Relaxed structures: P63/mmc Ti3SiC2(0001) on Cmcm BaPdS2(110)

13 cells of Ti3SiC2(0001) on 3 of BaPdS2(110), with [4-510] along [1-12]; the film is strained by +4.3% and −3.8% in the plane and −0.2% along its normal. The learned potential PET-MAD placed the film on the substrate, for up to three pairs of terminations. DFT then relaxed up to 6 Å on each side of the interface, with the rest of the substrate held and the rest of the film rigid, and the same atoms of each slab alone.

The interface (24 Ba, 52 C, 24 Pd, 48 S, 26 Si and 78 Ti atoms), relaxed in r2SCAN+rVV10:
252
Lattice="5.6048 6.3187 0 -11.2096 6.3187 0 0 0 53.76" pbc="T T F"
S -7.006 4.353 7.436
S -1.401 4.353 7.436
S -7.006 10.671 7.436
Ba -1.399 1.13 7.646
Ba -7.003 7.449 7.646
Ba -1.399 7.449 7.646
S -9.805 6.271 8.467
S -4.2 6.271 8.467
S 1.404 6.271 8.467
Pd -5.594 4.503 9.312
Pd -2.806 4.508 9.316
Pd 0.011 4.503 9.312
Pd 2.798 4.508 9.316
Pd -5.594 10.822 9.312
Pd -2.806 10.827 9.316
S -1.399 2.796 10.185
S -7.004 9.114 10.185
S -1.399 9.114 10.185
S -4.202 4.587 11.264
S 1.402 4.587 11.264
S -4.202 10.906 11.264
Ba -9.806 7.703 11.368
Ba -4.201 7.703 11.368
Ba 1.404 7.703 11.368
Ba -7.006 4.122 13.073
Ba -1.401 4.122 13.073
Ba -7.006 10.44 13.073
S -1.401 0.945 13.163
S -7.006 7.264 13.163
S -1.401 7.264 13.163
S -4.204 2.681 14.265
S 1.401 2.681 14.265
S -4.204 8.999 14.265
Pd 0 0.95 15.072
Pd -8.407 7.269 15.072
Pd -5.605 7.269 15.072
Pd -2.802 7.269 15.072
Pd 0 7.269 15.072
Pd 2.802 7.269 15.072
S -7.006 5.538 15.879
S -1.401 5.538 15.879
S 4.204 5.538 15.879
S -9.808 7.274 16.982
S -4.204 7.274 16.982
S 1.401 7.274 16.982
Ba -4.204 4.097 17.072
Ba 1.401 4.097 17.072
Ba -4.204 10.416 17.072
Ba -7.006 6.806 18.793
Ba -1.401 6.806 18.793
Ba 4.204 6.806 18.793
S -1.401 3.629 18.883
S -7.006 9.948 18.883
S -1.401 9.948 18.883
S -4.204 5.365 19.986
S 1.401 5.365 19.986
S -4.204 11.684 19.986
Pd -5.605 3.634 20.792
Pd -2.802 3.634 20.792
Pd 0 3.634 20.792
Pd 2.802 3.634 20.792
Pd -5.605 9.953 20.792
Pd -2.802 9.953 20.792
S -1.401 1.904 21.599
S -7.006 8.223 21.599
S -1.401 8.223 21.599
S -4.204 3.639 22.702
S 1.401 3.639 22.702
S -4.204 9.958 22.702
Ba -9.808 6.782 22.792
Ba -4.204 6.782 22.792
Ba 1.401 6.782 22.792
Ba -1.508 9.534 24.362
Ba -1.409 3.182 24.524
S -6.771 6.344 24.617
Ba -7.052 9.563 24.629
S -1.404 6.28 24.772
S 3.537 6.444 25.206
S 1.176 1.94 25.904
S -4.213 9.302 26.033
Ba -4.154 6.214 26.467
S -5.033 3.236 26.554
Ba -8.636 5.769 26.973
Ba 0.902 6.518 26.957
Pd -0.635 1.015 27.131
Pd 1.369 2.272 28.371
Pd -3.714 3.352 28.542
Pd -7.03 8.863 28.547
Pd -3.985 9.249 28.546
Pd -0.849 9.788 28.611
S 2.596 4.416 28.746
S -2.148 1.511 28.838
S -6.21 6.684 28.805
S -2.514 7.165 28.846
S -5.437 11.289 28.804
S -0.668 4.515 28.894
Ti -0.168 0.865 30.488
Ti -4.975 2.825 30.64
Ti -1.946 3.279 30.603
Ti 1.065 3.773 30.575
Ti -3.647 5.726 30.593
Ti -0.69 6.174 30.622
Ti 2.382 6.699 30.637
Ti -8.369 7.696 30.591
Ti -7.08 10.58 30.629
Ti -6.697 5.197 30.661
Ti -5.379 8.162 30.666
Ti -2.344 8.679 30.67
Ti -4.085 11.001 30.699
C -9.818 6.532 31.643
C -3.372 2.124 31.73
C -0.351 2.606 31.652
C 2.68 3.103 31.699
C -5.088 4.582 31.699
C -2.085 5.082 31.7
C 0.932 5.539 31.678
C 3.982 6.045 31.65
C -3.801 7.473 31.721
C -0.774 7.983 31.717
C -6.812 7.021 31.753
C -5.495 9.929 31.755
C -2.476 10.424 31.779
Ti -1.768 1.495 32.984
Ti 1.237 1.981 32.974
Ti -3.5 3.918 33.003
Ti -0.491 4.403 32.993
Ti 2.521 4.888 32.994
Ti -8.249 5.883 33.008
Ti -5.231 6.357 33.012
Ti -2.217 6.838 33.015
Ti 0.805 7.322 33
Ti -6.957 8.791 33.011
Ti -3.93 9.269 33.036
Ti -0.916 9.758 33.031
Ti -5.658 11.716 33.001
C -0.196 0.846 34.263
C -4.935 2.784 34.282
C -1.921 3.271 34.27
C 1.096 3.754 34.267
C -6.664 5.222 34.286
C -3.647 5.702 34.28
C -0.629 6.185 34.274
C 2.389 6.668 34.272
C -8.395 7.653 34.277
C -5.376 8.135 34.285
C -2.354 8.615 34.289
C -7.096 10.569 34.274
C -4.079 11.057 34.285
Ti -3.347 2.137 35.38
Ti -0.329 2.623 35.38
Ti 2.689 3.109 35.38
Ti -5.071 4.567 35.38
Ti -2.053 5.053 35.38
Ti 0.965 5.539 35.38
Ti 3.982 6.025 35.38
Ti -9.814 6.511 35.38
Ti -6.796 6.997 35.38
Ti -3.778 7.483 35.38
Ti -0.76 7.97 35.38
Ti -5.503 9.914 35.38
Ti -2.485 10.4 35.38
Si -1.718 1.484 37.399
Si 1.3 1.97 37.399
Si -3.443 3.915 37.399
Si -0.425 4.401 37.399
Si 2.593 4.887 37.399
Si -8.185 5.859 37.399
Si -5.167 6.345 37.399
Si -2.149 6.831 37.399
Si 0.869 7.317 37.399
Si -6.892 8.775 37.399
Si -3.874 9.261 37.399
Si -0.856 9.747 37.399
Si -5.598 11.692 37.399
Ti -3.346 2.136 39.418
Ti -0.328 2.622 39.418
Ti 2.69 3.108 39.418
Ti -5.071 4.566 39.418
Ti -2.053 5.052 39.418
Ti 0.965 5.538 39.418
Ti 3.983 6.025 39.418
Ti -9.813 6.511 39.418
Ti -6.795 6.997 39.418
Ti -3.777 7.483 39.418
Ti -0.759 7.969 39.418
Ti -5.502 9.913 39.418
Ti -2.484 10.399 39.418
C -0.197 0.843 40.522
C -4.939 2.787 40.522
C -1.921 3.273 40.522
C 1.097 3.759 40.522
C -6.664 5.217 40.522
C -3.646 5.703 40.522
C -0.628 6.189 40.522
C 2.39 6.675 40.522
C -8.388 7.647 40.522
C -5.37 8.133 40.522
C -2.352 8.62 40.522
C -7.095 10.564 40.522
C -4.077 11.05 40.522
Ti -1.783 1.492 41.809
Ti 1.235 1.978 41.809
Ti -3.507 3.922 41.809
Ti -0.49 4.408 41.809
Ti 2.528 4.895 41.809
Ti -8.25 5.867 41.809
Ti -5.232 6.353 41.809
Ti -2.214 6.839 41.809
Ti 0.804 7.325 41.809
Ti -6.957 8.783 41.809
Ti -3.939 9.269 41.809
Ti -0.921 9.755 41.809
Ti -5.663 11.699 41.809
C -3.367 2.142 43.091
C -0.349 2.628 43.091
C 2.669 3.114 43.091
C -5.092 4.572 43.091
C -2.074 5.058 43.091
C 0.944 5.544 43.091
C 3.962 6.03 43.091
C -9.834 6.516 43.091
C -6.816 7.002 43.091
C -3.798 7.488 43.091
C -0.78 7.974 43.091
C -5.523 9.919 43.091
C -2.505 10.405 43.091
Ti -0.218 0.85 44.199
Ti -1.943 3.28 44.199
Ti 1.075 3.766 44.199
Ti -6.685 5.224 44.199
Ti -3.667 5.711 44.199
Ti -0.649 6.197 44.199
Ti 2.369 6.683 44.199
Ti -8.41 7.655 44.199
Ti -5.392 8.141 44.199
Ti -2.374 8.627 44.199
Ti 0.644 9.113 44.199
Ti -7.116 10.571 44.199
Ti -4.098 11.057 44.199
Si -1.829 1.511 46.345
Si 1.189 1.997 46.345
Si -3.553 3.941 46.345
Si -0.535 4.427 46.345
Si 2.483 4.913 46.345
Si -8.296 5.886 46.345
Si -5.278 6.372 46.345
Si -2.26 6.858 46.345
Si 0.758 7.344 46.345
Si -7.002 8.802 46.345
Si -3.984 9.288 46.345
Si -0.966 9.774 46.345
Si -5.709 11.718 46.345

The strained slab of P63/mmc Ti3SiC2(0001) alone (52 C, 26 Si and 78 Ti atoms), relaxed in r2SCAN+rVV10:
156
Lattice="5.6048 6.3187 0 -11.2096 6.3187 0 0 0 28.8" pbc="T T F"
Ti -0.338 1.012 6.562
Ti -5.08 2.956 6.562
Ti -2.062 3.442 6.562
Ti 0.956 3.929 6.562
Ti -6.804 5.386 6.562
Ti -3.787 5.873 6.561
Ti -0.768 6.359 6.562
Ti 2.249 6.845 6.561
Ti -8.529 7.817 6.562
Ti -5.511 8.303 6.562
Ti -2.493 8.788 6.561
Ti -7.236 10.733 6.562
Ti -4.218 11.219 6.562
C -3.475 2.304 7.582
C -0.457 2.791 7.581
C 2.561 3.277 7.582
C -5.2 4.735 7.581
C -2.182 5.221 7.581
C 0.836 5.707 7.582
C 3.854 6.193 7.582
C -9.942 6.679 7.58
C -6.924 7.165 7.582
C -3.906 7.651 7.582
C -0.889 8.137 7.582
C -5.631 10.081 7.582
C -2.613 10.567 7.581
Ti -1.9 1.653 8.923
Ti 1.117 2.139 8.923
Ti -3.625 4.084 8.923
Ti -0.607 4.569 8.923
Ti 2.411 5.056 8.924
Ti -8.368 6.027 8.923
Ti -5.35 6.513 8.923
Ti -2.332 7 8.924
Ti 0.686 7.486 8.923
Ti -7.074 8.944 8.923
Ti -4.056 9.43 8.923
Ti -1.038 9.916 8.923
Ti -5.78 11.861 8.923
C -0.315 1.002 10.183
C -5.058 2.947 10.183
C -2.04 3.433 10.183
C 0.978 3.919 10.183
C -6.782 5.377 10.183
C -3.764 5.863 10.183
C -0.746 6.349 10.183
C 2.272 6.835 10.183
C -8.507 7.807 10.183
C -5.489 8.293 10.183
C -2.471 8.779 10.183
C -7.213 10.724 10.183
C -4.195 11.21 10.183
Ti -3.46 2.296 11.283
Ti -0.442 2.782 11.283
Ti 2.576 3.269 11.283
Ti -5.184 4.727 11.283
Ti -2.167 5.213 11.283
Ti 0.851 5.699 11.283
Ti 3.869 6.185 11.283
Ti -9.927 6.671 11.283
Ti -6.909 7.157 11.283
Ti -3.891 7.643 11.283
Ti -0.873 8.129 11.283
Ti -5.616 10.073 11.283
Ti -2.598 10.559 11.283
Si -1.831 1.644 13.302
Si 1.187 2.13 13.302
Si -3.556 4.074 13.302
Si -0.538 4.56 13.302
Si 2.48 5.046 13.302
Si -8.298 6.019 13.302
Si -5.28 6.505 13.302
Si -2.262 6.991 13.302
Si 0.755 7.477 13.302
Si -7.005 8.935 13.302
Si -3.987 9.421 13.302
Si -0.969 9.907 13.302
Si -5.712 11.851 13.302
Ti -3.459 2.296 15.32
Ti -0.441 2.782 15.32
Ti 2.577 3.268 15.32
Ti -5.184 4.726 15.32
Ti -2.166 5.212 15.32
Ti 0.852 5.698 15.32
Ti 3.87 6.184 15.32
Ti -9.926 6.67 15.32
Ti -6.908 7.156 15.32
Ti -3.89 7.642 15.32
Ti -0.872 8.128 15.32
Ti -5.615 10.073 15.32
Ti -2.597 10.559 15.32
C -0.31 1.002 16.425
C -5.052 2.946 16.425
C -2.034 3.432 16.425
C 0.984 3.918 16.425
C -6.777 5.377 16.425
C -3.759 5.863 16.425
C -0.741 6.349 16.425
C 2.277 6.835 16.425
C -8.501 7.807 16.425
C -5.483 8.293 16.425
C -2.465 8.779 16.425
C -7.208 10.723 16.425
C -4.19 11.209 16.425
Ti -1.896 1.652 17.712
Ti 1.122 2.138 17.712
Ti -3.621 4.082 17.712
Ti -0.603 4.568 17.712
Ti 2.415 5.054 17.712
Ti -8.363 6.026 17.712
Ti -5.345 6.512 17.712
Ti -2.327 6.998 17.712
Ti 0.691 7.484 17.712
Ti -7.07 8.943 17.712
Ti -4.052 9.429 17.712
Ti -1.034 9.915 17.712
Ti -5.776 11.859 17.712
C -3.48 2.301 18.993
C -0.462 2.787 18.993
C 2.556 3.273 18.993
C -5.205 4.732 18.993
C -2.187 5.218 18.993
C 0.831 5.704 18.993
C 3.849 6.19 18.993
C -9.947 6.676 18.993
C -6.929 7.162 18.993
C -3.911 7.648 18.993
C -0.893 8.134 18.993
C -5.636 10.078 18.993
C -2.618 10.564 18.993
Ti -0.331 1.01 20.101
Ti -5.074 2.954 20.101
Ti -2.056 3.44 20.101
Ti 0.962 3.926 20.101
Ti -6.798 5.384 20.101
Ti -3.78 5.87 20.101
Ti -0.762 6.356 20.101
Ti 2.256 6.842 20.101
Ti -8.523 7.814 20.101
Ti -5.505 8.3 20.101
Ti -2.487 8.787 20.101
Ti -7.229 10.731 20.101
Ti -4.211 11.217 20.101
Si -1.942 1.671 22.247
Si 1.076 2.157 22.247
Si -3.666 4.101 22.247
Si -0.648 4.587 22.247
Si 2.37 5.073 22.247
Si -8.409 6.045 22.247
Si -5.391 6.531 22.247
Si -2.373 7.017 22.247
Si 0.645 7.503 22.247
Si -7.115 8.961 22.247
Si -4.097 9.447 22.247
Si -1.079 9.934 22.247
Si -5.822 11.878 22.247
